Relaxed structures from a DFT study of interstitial H near the interface of amorphous Al2O3 on β-Ga2O3(-201)

They can include metastable forms and reference structures, such as a clean host or a free molecule. Learned potentials proposed many of the starting structures, and made any amorphous part.

A periodic cell (Al48Ga60HO162, charge +1), relaxed in r2SCAN:
271
Lattice="10.5862 0 0 0.3246 10.5813 0 0 0 25.3893" pbc="T T T"
Al 0.452 9.972 0.013
Ga 5.966 8.715 0.121
Ga 3.668 6.692 0.214
Ga 9.868 2.283 0.336
Ga 7.811 0.182 0.403
Ga 1.681 4.252 0.457
O 3.37 4.887 0.797
O 5.442 6.972 0.76
O 7.614 9.101 1.004
O 9.584 0.493 1.146
O 0.976 2.682 1.067
O 0.399 5.541 1.061
O 8.391 6.162 1.147
O 4.764 9.985 1.094
O 3.876 1.942 1.242
O 6.192 4.059 1.171
O 6.651 1.471 1.255
O 2.6 7.728 1.27
O 10.483 8.519 1.288
O 1.842 10.456 1.3
O 8.78 3.414 1.37
Ga 6.441 5.911 2.014
Ga 4.332 3.791 2.083
Ga 2.07 1.623 2.231
Ga 1.034 7.213 2.24
Ga 8.686 8.048 2.174
Ga 3.209 9.301 2.164
Ga 5.063 0.815 2.424
Ga 7.262 2.921 2.492
Ga 9.368 4.971 2.468
Ga 10.837 10.133 2.617
O 2.748 3.242 3.143
O 4.926 5.337 3.119
O 7.112 7.384 3.133
O 3.311 0.402 3.296
O 5.499 2.542 3.338
O 9.891 6.736 3.251
O 7.667 4.654 3.359
O 2.067 6.052 3.419
O 4.284 8.206 3.41
O 1.483 8.852 3.398
O 9.254 9.47 3.436
O 0.62 1.097 3.475
O 10.514 3.943 3.547
O 6.456 10.27 3.499
O 8.328 1.78 3.588
Ga 3.776 6.517 3.962
Ga 5.984 8.551 4.015
Ga 1.648 4.381 4.068
Ga 7.793 0.117 4.156
Ga 10.007 2.282 4.153
Ga 9.76 6.883 5.131
Ga 3.198 0.519 5.16
Ga 5.383 2.647 5.202
Ga 7.567 4.768 5.214
Ga 1.384 8.956 5.244
O 4.902 0.955 5.717
O 9.275 5.205 5.726
O 0.857 7.278 5.737
O 3.072 9.428 5.748
O 7.083 3.079 5.75
O 4.226 3.84 5.943
O 1.495 4.487 5.934
O 6.413 5.961 5.946
O 3.669 6.606 5.868
O 8.612 8.055 5.946
O 5.867 8.709 5.899
O 7.692 0.259 5.997
O 2.065 1.713 5.965
O 9.876 2.391 6
O 10.796 10.165 5.981
Ga 4.858 5.378 6.944
Ga 4.102 8.348 6.946
Ga 0.51 1.13 6.987
Ga 8.111 2.023 7.018
Ga 2.683 3.248 6.975
Ga 10.294 4.14 6.994
Ga 1.903 6.231 6.961
Ga 7.059 7.485 6.96
Ga 9.239 9.583 6.987
Ga 6.26 10.478 6.979
O 9.323 0.769 8.007
O 6.553 1.438 8.011
O 0.924 2.893 8
O 8.736 3.566 8.019
O 3.111 5.014 7.988
O 0.356 5.655 8.008
O 5.283 7.117 7.978
O 2.532 7.774 7.963
O 7.466 9.222 7.994
O 4.72 9.885 7.984
O 1.545 0.059 8.225
O 3.726 2.184 8.213
O 5.896 4.315 8.215
O 8.089 6.418 8.22
O 10.273 8.517 8.228
Ga 3.244 0.499 8.767
Ga 5.408 2.639 8.79
Ga 7.581 4.754 8.808
Ga 9.783 6.839 8.799
Ga 1.387 8.954 8.778
Ga 5.184 7.227 9.844
Ga 9.209 0.885 9.862
Ga 0.8 3.017 9.861
Ga 2.994 5.121 9.857
Ga 7.361 9.338 9.858
O 0.316 1.332 10.426
O 2.5 3.441 10.418
O 4.682 5.562 10.444
O 6.871 7.661 10.436
O 9.049 9.786 10.432
O 3.129 0.614 10.635
O 10.224 4.212 10.634
O 4.018 8.41 10.627
O 1.269 9.067 10.645
O 6.195 10.545 10.616
O 8.057 2.081 10.65
O 5.304 2.748 10.659
O 7.481 4.868 10.681
O 1.84 6.3 10.672
O 9.678 6.96 10.671
Ga 1.366 0.251 11.639
Ga 6.485 1.503 11.64
Ga 4.653 9.956 11.624
Ga 3.536 2.381 11.671
Ga 8.682 3.631 11.662
Ga 5.709 4.5 11.71
Ga 0.273 5.723 11.689
Ga 7.902 6.599 11.716
Ga 2.469 7.837 11.658
Ga 10.098 8.704 11.671
O 4.737 1.147 12.728
O 1.997 1.77 12.668
O 6.941 3.262 12.743
O 4.142 3.921 12.678
O 6.335 6.034 12.72
O 8.539 8.143 12.673
O 2.898 9.58 12.684
O 10.721 10.256 12.656
O 7.509 0.424 12.848
O 9.125 5.373 12.791
O 0.705 7.491 12.777
O 9.725 2.569 12.863
O 1.297 4.634 12.882
O 5.688 8.89 12.852
O 3.465 6.816 12.964
Ga 9.21 0.886 13.315
Ga 0.84 2.953 13.444
Ga 7.378 9.321 13.412
Ga 2.975 5.113 13.454
Ga 5.167 7.241 13.459
Al 2.853 9.678 14.449
Al 4.667 1.191 14.528
Al 6.888 3.332 14.533
Al 9.147 5.429 14.614
Al 0.589 7.58 14.578
O 6.307 1.713 15.029
O 4.504 10.119 14.978
O 8.535 3.811 15.134
O 0.197 5.925 15.134
O 1.36 0.169 15.216
O 9.088 0.925 15.173
O 5.663 4.474 15.205
O 2.182 8.196 15.17
O 0.722 2.812 15.277
O 2.878 4.985 15.264
O 8.017 6.628 15.313
O 5.348 7.348 15.316
O 9.992 8.714 15.311
O 7.303 9.466 15.274
O 3.51 2.227 15.428
Al 6.425 6.014 15.885
Al 10.613 10.296 16.02
Al 7.372 0.616 16.084
Al 4.047 3.838 16.108
Al 1.801 1.639 16.162
Al 5.592 9.018 16.175
Al 9.653 2.651 16.267
Al 8.486 8.252 16.381
Al 1.375 5.116 16.451
Al 2.344 8.297 16.977
O 5.739 0.089 17.164
O 0.075 1.212 17.166
O 7.955 2.151 17.161
O 10.485 4.128 17.204
O 6.773 8.075 17.344
O 3.947 9.065 17.263
O 8.82 10.143 17.288
O 2.634 4.135 17.442
O 6.901 5.249 17.394
O 1.566 6.729 17.351
O 0.88 9.258 17.444
O 2.707 1.12 17.671
O 5.083 3.522 17.675
O 9.32 7.174 17.664
Al 4.156 0.104 17.969
Al 6.948 3.432 18.101
Al 8.177 5.975 18.344
H 2.135 0.99 18.473
Al 0.345 7.464 18.582
Al 10.722 10.475 18.596
Al 7.64 0.637 18.736
Al 3.804 4.148 18.723
Al 10.199 4.171 18.927
O 8.445 4.291 18.978
Al 6.633 8.321 19.102
O 6.575 1.996 19.233
O 10.67 5.841 19.547
O 4.159 5.607 19.647
O 2.079 7.961 19.612
O 4.369 0.487 19.703
O 9.177 0.772 19.664
O 7.498 6.866 19.711
O 4.922 8.399 19.693
O 10.291 8.845 19.723
O 7.527 9.714 19.703
O 1.089 0.244 19.789
O 0.437 2.989 19.918
O 3.472 2.994 20.024
Al 3.599 7.226 20.084
Al 5.168 2.136 20.326
Al 1.931 3.155 20.84
Al 1.261 9.195 20.826
Al 4.419 9.751 20.81
Al 10.559 1.386 20.881
Al 8.98 9.649 20.897
O 5.791 3.782 20.999
Al 5.008 5.359 21.343
Al 0.318 5.884 21.291
Al 7.977 6.533 21.384
O 1.664 4.744 21.681
O 9.235 5.292 21.828
O 4.077 6.937 21.774
O 2.897 9.512 21.753
O 10.558 10.321 21.823
O 1.567 1.862 21.933
O 0.846 7.438 21.943
O 8.656 8.086 21.893
O 5.363 1.54 22.011
O 6.396 6.299 22.059
O 5.55 9.368 22.087
O 9.47 2.259 22.187
O 7.8 0.06 22.259
Al 6.147 0.136 22.752
Al 5.598 3.207 22.795
O 4.284 4.49 22.793
Al 5.475 7.694 22.825
Al 8.884 3.785 22.887
Al 9.245 0.709 23.198
Al 2.639 4.816 23.193
O 7.195 3.762 23.503
Al 3.103 9.466 23.559
Al 1.737 1.762 23.671
Al 0.968 7.433 23.693
Al 8.626 8.307 23.675
O 6.917 8.002 23.974
O 3.061 0.584 24.095
O 2.049 3.449 24.142
O 2.181 6.21 24.184
O 9.865 7.064 24.211
O 4.265 8.212 24.174
O 1.514 9.01 24.227
O 0.227 1.065 24.32
O 9.41 9.763 24.346
O 5.278 2.474 24.43
O 9.763 4.177 24.388
O 6.211 10.544 24.502
O 8.255 1.699 24.646
Al 4.497 1.019 25.153
Al 6.834 2.932 25.168
Al 9.591 5.684 25.287

A periodic cell (Al48Ga60HO162, charge +1), relaxed in r2SCAN:
271
Lattice="10.5862 0 0 0.3246 10.5813 0 0 0 25.3893" pbc="T T T"
Al 0.487 9.937 0.028
Ga 5.988 8.671 0.133
Ga 9.892 2.254 0.337
Ga 3.706 6.642 0.257
Ga 7.836 0.147 0.417
Ga 1.721 4.211 0.476
O 3.407 4.839 0.824
O 5.471 6.933 0.792
O 7.647 9.061 1.006
O 9.611 0.463 1.149
O 1.003 2.64 1.065
O 0.434 5.494 1.075
O 4.79 9.954 1.092
O 6.673 1.441 1.249
O 3.905 1.907 1.242
O 6.216 4.02 1.171
O 8.416 6.121 1.16
O 2.621 7.696 1.277
O 10.511 8.488 1.298
O 1.868 10.425 1.304
O 8.806 3.387 1.374
Ga 6.471 5.872 2.038
Ga 4.362 3.751 2.104
Ga 2.092 1.589 2.236
Ga 8.711 8.017 2.188
Ga 3.229 9.271 2.175
Ga 1.057 7.186 2.259
Ga 5.077 0.788 2.433
Ga 7.283 2.893 2.492
Ga 9.388 4.944 2.494
Ga 10.855 10.107 2.625
O 4.951 5.304 3.138
O 7.137 7.358 3.147
O 2.766 3.208 3.15
O 3.326 0.375 3.297
O 5.517 2.516 3.337
O 9.909 6.713 3.258
O 7.677 4.631 3.36
O 2.091 6.021 3.42
O 4.306 8.176 3.406
O 1.502 8.829 3.404
O 9.271 9.446 3.441
O 0.638 1.069 3.478
O 10.536 3.911 3.549
O 6.477 10.241 3.491
O 8.347 1.752 3.581
Ga 3.797 6.49 3.971
Ga 6.001 8.527 4.021
Ga 1.668 4.354 4.075
Ga 7.807 0.094 4.159
Ga 10.024 2.254 4.158
Ga 9.754 6.883 5.138
Ga 3.191 0.518 5.163
Ga 5.377 2.645 5.204
Ga 7.559 4.768 5.217
Ga 1.379 8.955 5.252
O 4.898 0.95 5.704
O 7.08 3.074 5.739
O 9.271 5.201 5.714
O 0.854 7.274 5.73
O 3.07 9.425 5.741
O 4.218 3.841 5.933
O 1.491 4.486 5.932
O 6.403 5.963 5.939
O 3.666 6.604 5.867
O 8.6 8.058 5.938
O 5.861 8.706 5.895
O 7.684 0.257 5.993
O 2.056 1.717 5.955
O 9.87 2.389 5.997
O 10.786 10.169 5.971
Ga 4.848 5.38 6.947
Ga 4.095 8.348 6.944
Ga 0.499 1.134 6.989
Ga 8.101 2.026 7.015
Ga 2.675 3.251 6.976
Ga 10.285 4.142 6.989
Ga 1.895 6.231 6.958
Ga 7.048 7.488 6.961
Ga 9.228 9.588 6.988
Ga 6.251 10.479 6.974
O 9.309 0.775 7.999
O 6.539 1.443 8.001
O 0.912 2.9 7.991
O 8.723 3.573 8.009
O 3.1 5.019 7.984
O 0.343 5.66 8
O 5.272 7.121 7.974
O 2.521 7.778 7.952
O 7.452 9.226 7.987
O 4.71 9.889 7.974
O 1.538 0.06 8.208
O 3.718 2.185 8.2
O 5.887 4.316 8.206
O 8.079 6.42 8.208
O 10.265 8.519 8.209
Ga 3.234 0.502 8.761
Ga 5.396 2.643 8.79
Ga 7.568 4.761 8.806
Ga 9.77 6.847 8.792
Ga 1.375 8.958 8.769
Ga 5.153 7.25 9.843
Ga 9.173 0.912 9.855
Ga 0.769 3.046 9.851
Ga 2.964 5.148 9.854
Ga 7.324 9.363 9.851
O 0.284 1.359 10.4
O 2.472 3.466 10.402
O 4.653 5.584 10.436
O 6.842 7.683 10.422
O 9.016 9.809 10.407
O 3.099 0.636 10.619
O 8.011 2.115 10.622
O 10.189 4.246 10.612
O 1.808 6.339 10.647
O 3.982 8.438 10.605
O 1.234 9.09 10.624
O 6.153 10.571 10.596
O 5.27 2.773 10.652
O 7.447 4.898 10.672
O 9.645 6.993 10.656
Ga 1.329 0.277 11.612
Ga 6.447 1.528 11.631
Ga 8.642 3.662 11.643
Ga 2.435 7.868 11.649
Ga 4.615 9.98 11.618
Ga 3.508 2.406 11.66
Ga 5.673 4.531 11.711
Ga 0.237 5.766 11.669
Ga 7.863 6.634 11.713
Ga 10.059 8.735 11.653
O 1.962 1.8 12.636
O 10.678 10.288 12.616
O 4.698 1.168 12.717
O 6.903 3.299 12.732
O 4.106 3.95 12.674
O 6.298 6.066 12.722
O 8.501 8.178 12.666
O 2.847 9.604 12.653
O 7.474 0.447 12.814
O 9.685 2.595 12.821
O 1.272 4.682 12.839
O 9.094 5.419 12.77
O 0.664 7.533 12.766
O 5.646 8.908 12.833
O 3.433 6.849 12.958
Ga 9.175 0.911 13.299
Ga 0.801 3 13.376
Ga 2.939 5.148 13.448
Ga 7.33 9.356 13.403
Ga 5.131 7.272 13.481
Al 2.756 9.726 14.416
Al 4.62 1.202 14.525
Al 6.848 3.376 14.523
Al 9.116 5.498 14.588
Al 0.536 7.635 14.571
O 4.404 10.14 14.941
O 6.25 1.764 15.002
O 1.246 0.22 15.139
O 9.017 0.98 15.131
O 8.504 3.881 15.086
O 10.752 5.978 15.115
O 0.712 2.919 15.198
O 5.633 4.514 15.234
O 2.121 8.243 15.162
O 7.216 9.5 15.249
O 2.851 5.025 15.258
O 7.985 6.671 15.326
O 5.311 7.372 15.338
O 3.48 2.272 15.415
O 9.949 8.747 15.351
Al 6.403 6.054 15.922
Al 7.257 0.666 16.089
Al 1.775 1.685 16.051
Al 4.033 3.875 16.107
Al 10.465 10.358 16.069
Al 9.616 2.751 16.167
Al 5.516 9.066 16.184
Al 1.364 5.179 16.439
Al 8.431 8.3 16.387
O 10.623 1.4 17.008
Al 2.276 8.368 16.963
O 5.558 0.142 17.068
O 7.97 2.229 17.087
O 10.502 4.187 17.183
O 8.712 10.204 17.184
O 6.764 8.125 17.35
O 3.889 9.059 17.275
O 6.894 5.257 17.42
O 1.489 6.814 17.352
O 2.692 4.227 17.456
O 0.912 9.456 17.498
O 2.422 1.015 17.634
O 5.12 3.438 17.706
O 9.292 7.213 17.698
Al 3.973 0.166 17.903
Al 6.987 3.392 18.105
Al 0.681 0.473 18.365
Al 8.191 5.96 18.355
Al 0.298 7.446 18.64
Al 7.99 0.608 18.739
Al 3.857 4.111 18.735
Al 10.245 4.147 18.911
O 8.485 4.277 18.98
Al 6.746 8.358 19.107
O 6.745 1.881 19.237
O 9.626 0.811 19.446
O 10.722 5.789 19.565
O 4.297 0.451 19.692
O 4.261 5.557 19.655
O 7.549 6.863 19.74
O 2.195 7.911 19.669
O 5.038 8.365 19.701
O 7.758 9.7 19.702
O 0.53 2.953 19.888
O 1.375 0.176 19.98
O 3.523 2.956 20.037
O 10.378 8.589 19.954
H 2.287 0.489 20.088
Al 3.721 7.181 20.069
Al 5.279 2.06 20.283
Al 4.515 9.677 20.819
Al 10.561 1.385 20.94
Al 1.992 3.161 20.856
Al 1.311 8.953 20.938
O 5.865 3.709 20.979
Al 9.103 9.463 20.962
Al 5.079 5.293 21.34
Al 0.364 5.854 21.309
Al 8.021 6.468 21.401
O 1.709 4.721 21.709
O 9.29 5.238 21.844
O 4.16 6.883 21.776
O 2.985 9.447 21.792
O 10.615 10.294 21.821
O 1.594 1.857 21.943
O 5.434 1.461 21.98
O 0.938 7.368 22.035
O 8.696 7.989 21.986
O 6.458 6.213 22.093
O 5.655 9.294 22.082
O 9.479 2.217 22.186
O 8.198 10.567 22.256
Al 6.223 0.073 22.753
Al 5.644 3.13 22.774
O 4.327 4.409 22.762
Al 5.535 7.627 22.841
Al 8.911 3.745 22.899
Al 9.279 0.648 23.217
Al 2.703 4.774 23.21
O 7.225 3.709 23.505
Al 3.156 9.419 23.592
Al 1.777 1.726 23.688
Al 1.026 7.369 23.786
Al 8.663 8.225 23.756
O 6.952 7.925 24.018
O 3.097 0.546 24.104
O 2.095 3.412 24.157
O 2.258 6.156 24.227
O 4.323 8.174 24.188
O 0.26 1.026 24.317
O 9.919 6.995 24.264
O 1.561 8.968 24.256
O 5.309 2.416 24.413
O 9.796 4.11 24.401
O 9.459 9.704 24.36
O 6.255 10.494 24.501
O 8.284 1.647 24.644
Al 4.536 0.97 25.161
Al 6.851 2.887 25.171
Al 9.617 5.607 25.319

A periodic cell (Al48Ga60HO162, charge +1), relaxed in r2SCAN:
271
Lattice="10.5862 0 0 0.3246 10.5813 0 0 0 25.3893" pbc="T T T"
Al 0.467 9.96 0.036
Ga 5.987 8.706 0.148
Ga 3.691 6.67 0.243
Ga 9.889 2.272 0.349
Ga 7.837 0.17 0.413
Ga 1.696 4.247 0.466
O 3.387 4.87 0.822
O 5.46 6.96 0.785
O 7.623 9.104 1.039
O 0.99 2.681 1.086
O 0.415 5.538 1.075
O 4.782 9.975 1.1
O 9.603 0.488 1.171
O 3.894 1.931 1.248
O 6.201 4.048 1.188
O 8.402 6.151 1.161
O 6.667 1.462 1.261
O 2.616 7.716 1.282
O 10.495 8.511 1.307
O 1.859 10.447 1.315
O 8.781 3.405 1.369
Ga 6.456 5.897 2.034
Ga 4.347 3.778 2.1
Ga 2.085 1.613 2.239
Ga 8.7 8.04 2.191
Ga 3.22 9.292 2.176
Ga 1.046 7.204 2.251
Ga 5.074 0.807 2.433
Ga 7.271 2.912 2.507
Ga 9.376 4.964 2.478
Ga 10.849 10.125 2.634
O 4.939 5.326 3.138
O 2.763 3.227 3.16
O 7.126 7.374 3.151
O 3.323 0.393 3.301
O 5.509 2.532 3.346
O 9.899 6.729 3.26
O 7.675 4.647 3.366
O 2.077 6.042 3.425
O 4.295 8.197 3.415
O 1.496 8.843 3.408
O 0.636 1.088 3.489
O 9.267 9.46 3.456
O 6.464 10.263 3.508
O 8.339 1.772 3.593
O 10.522 3.934 3.55
Ga 3.784 6.509 3.968
Ga 5.993 8.544 4.021
Ga 1.657 4.371 4.071
Ga 7.801 0.11 4.161
Ga 10.018 2.274 4.157
Ga 9.755 6.886 5.135
Ga 3.193 0.522 5.162
Ga 5.378 2.649 5.208
Ga 7.562 4.771 5.219
Ga 1.381 8.957 5.252
O 4.896 0.957 5.72
O 9.27 5.208 5.727
O 0.852 7.279 5.74
O 7.079 3.081 5.752
O 3.069 9.431 5.751
O 4.22 3.844 5.94
O 1.49 4.489 5.933
O 6.405 5.964 5.943
O 3.664 6.609 5.87
O 8.604 8.058 5.944
O 5.861 8.711 5.901
O 7.686 0.262 5.999
O 2.059 1.717 5.963
O 9.872 2.393 6
O 10.79 10.169 5.979
Ga 4.85 5.382 6.944
Ga 4.096 8.35 6.945
Ga 0.502 1.134 6.986
Ga 8.105 2.025 7.017
Ga 2.677 3.252 6.974
Ga 10.288 4.142 6.99
Ga 1.897 6.232 6.959
Ga 7.051 7.488 6.959
Ga 9.231 9.588 6.986
Ga 6.253 10.48 6.977
O 9.314 0.773 8.004
O 6.545 1.441 8.009
O 0.916 2.897 7.994
O 8.73 3.569 8.017
O 3.102 5.018 7.985
O 0.348 5.657 8.007
O 5.275 7.12 7.975
O 2.525 7.777 7.959
O 7.456 9.225 7.989
O 4.714 9.887 7.983
O 1.537 0.062 8.218
O 3.718 2.188 8.208
O 5.887 4.318 8.21
O 8.078 6.42 8.214
O 10.264 8.52 8.219
Ga 3.236 0.503 8.759
Ga 5.399 2.643 8.787
Ga 7.572 4.757 8.801
Ga 9.773 6.843 8.788
Ga 1.377 8.957 8.767
Ga 5.163 7.237 9.839
Ga 7.337 9.348 9.849
Ga 9.187 0.897 9.857
Ga 0.78 3.031 9.85
Ga 2.971 5.137 9.851
O 0.294 1.347 10.414
O 2.479 3.457 10.41
O 4.66 5.573 10.438
O 6.849 7.672 10.429
O 9.025 9.797 10.418
O 3.11 0.627 10.622
O 8.027 2.097 10.63
O 10.204 4.224 10.625
O 3.993 8.424 10.608
O 1.244 9.078 10.628
O 6.173 10.555 10.607
O 5.283 2.76 10.653
O 7.459 4.878 10.671
O 1.814 6.323 10.651
O 9.651 6.973 10.657
Ga 1.341 0.263 11.62
Ga 6.467 1.512 11.632
Ga 8.655 3.642 11.646
Ga 2.444 7.854 11.643
Ga 4.626 9.966 11.61
Ga 3.518 2.394 11.657
Ga 5.685 4.511 11.702
Ga 0.248 5.747 11.67
Ga 7.879 6.611 11.705
Ga 10.07 8.719 11.652
O 1.975 1.786 12.648
O 10.693 10.267 12.63
O 4.718 1.153 12.711
O 6.914 3.274 12.734
O 4.118 3.935 12.674
O 6.314 6.043 12.708
O 8.515 8.154 12.666
O 2.862 9.592 12.657
O 7.493 0.438 12.839
O 9.691 2.574 12.839
O 9.101 5.387 12.775
O 0.667 7.51 12.763
O 5.653 8.901 12.839
O 1.28 4.667 12.852
O 3.441 6.831 12.946
Ga 9.199 0.888 13.326
Ga 0.807 2.986 13.378
Ga 2.951 5.133 13.448
Ga 5.144 7.248 13.446
Ga 7.346 9.335 13.39
Al 2.768 9.706 14.419
Al 4.644 1.189 14.505
Al 6.86 3.348 14.52
Al 9.123 5.452 14.593
Al 0.534 7.607 14.564
O 6.269 1.734 15.024
O 4.418 10.138 14.96
O 1.262 0.208 15.142
O 8.51 3.835 15.11
O 10.756 5.945 15.114
O 2.132 8.205 15.132
O 9.05 0.967 15.171
O 0.714 2.892 15.213
O 5.65 4.499 15.209
O 7.232 9.475 15.24
O 2.86 5.022 15.264
O 8.005 6.644 15.313
O 5.326 7.338 15.299
O 3.502 2.278 15.364
O 9.964 8.724 15.365
Al 6.423 6.036 15.907
Al 1.824 1.686 15.989
Al 7.298 0.622 16.083
Al 4.045 3.873 16.083
Al 5.56 9 16.142
Al 10.468 10.322 16.131
Al 9.63 2.701 16.211
Al 1.341 5.131 16.435
Al 8.455 8.259 16.4
Al 2.301 8.267 16.923
O 5.608 0.066 17.109
O 0.067 1.343 17.104
O 7.96 2.165 17.143
O 10.471 4.149 17.187
O 3.915 8.966 17.222
O 8.721 10.16 17.201
O 6.757 8.05 17.319
O 2.637 4.15 17.438
O 6.923 5.228 17.396
O 1.494 6.751 17.352
O 2.542 0.985 17.533
O 0.993 9.404 17.451
O 5.091 3.5 17.657
O 9.304 7.181 17.698
Al 4.004 0.046 17.811
Al 6.964 3.405 18.071
Al 0.983 0.384 18.276
Al 8.203 5.933 18.364
Al 3.813 4.107 18.705
Al 0.311 7.441 18.666
Al 7.835 0.603 18.753
Al 10.226 4.117 18.922
O 8.465 4.241 18.982
Al 6.688 8.298 19.083
O 6.575 1.919 19.201
O 10.705 5.767 19.557
O 2.14 7.929 19.631
O 3.981 0.336 19.68
O 4.196 5.537 19.662
O 7.506 6.824 19.725
O 4.975 8.338 19.666
O 7.569 9.692 19.672
H 3.043 0.649 19.842
O 9.219 0.73 19.809
O 1.268 0.213 19.95
O 0.514 2.911 19.866
O 10.324 8.62 19.911
O 3.554 2.936 20.032
Al 3.639 7.157 20.04
Al 5.321 2.282 20.376
Al 1.973 3.124 20.847
Al 9.072 9.653 20.849
Al 10.562 1.321 20.9
Al 1.246 9.089 20.881
Al 4.41 9.55 20.862
O 5.912 3.83 21.039
Al 0.346 5.857 21.303
Al 5.067 5.377 21.365
Al 8.016 6.537 21.404
O 1.701 4.708 21.678
O 4.145 6.951 21.744
O 9.265 5.277 21.844
O 2.914 9.437 21.821
O 8.658 8.086 21.926
O 10.623 10.284 21.887
O 5.406 1.549 21.985
O 1.619 1.854 21.957
O 0.914 7.37 22
O 6.446 6.289 22.111
O 5.615 9.347 22.081
O 9.527 2.252 22.222
O 7.842 0.05 22.271
Al 6.191 0.133 22.745
Al 5.643 3.218 22.844
O 4.312 4.476 22.775
Al 8.924 3.773 22.91
Al 5.534 7.685 22.864
Al 9.28 0.684 23.211
Al 2.663 4.787 23.201
O 7.235 3.758 23.541
Al 3.115 9.439 23.612
Al 1.762 1.742 23.691
Al 0.996 7.398 23.742
Al 8.652 8.305 23.688
O 6.947 7.995 24.019
O 3.084 0.564 24.117
O 2.084 3.429 24.162
O 2.221 6.175 24.211
O 9.885 7.055 24.238
O 4.298 8.192 24.187
O 0.256 1.047 24.348
O 1.532 8.978 24.277
O 5.31 2.464 24.442
O 9.804 4.17 24.409
O 9.427 9.754 24.381
O 6.228 10.538 24.494
O 8.282 1.687 24.662
Al 4.524 1.004 25.164
Al 6.872 2.914 25.202
Al 9.603 5.675 25.304
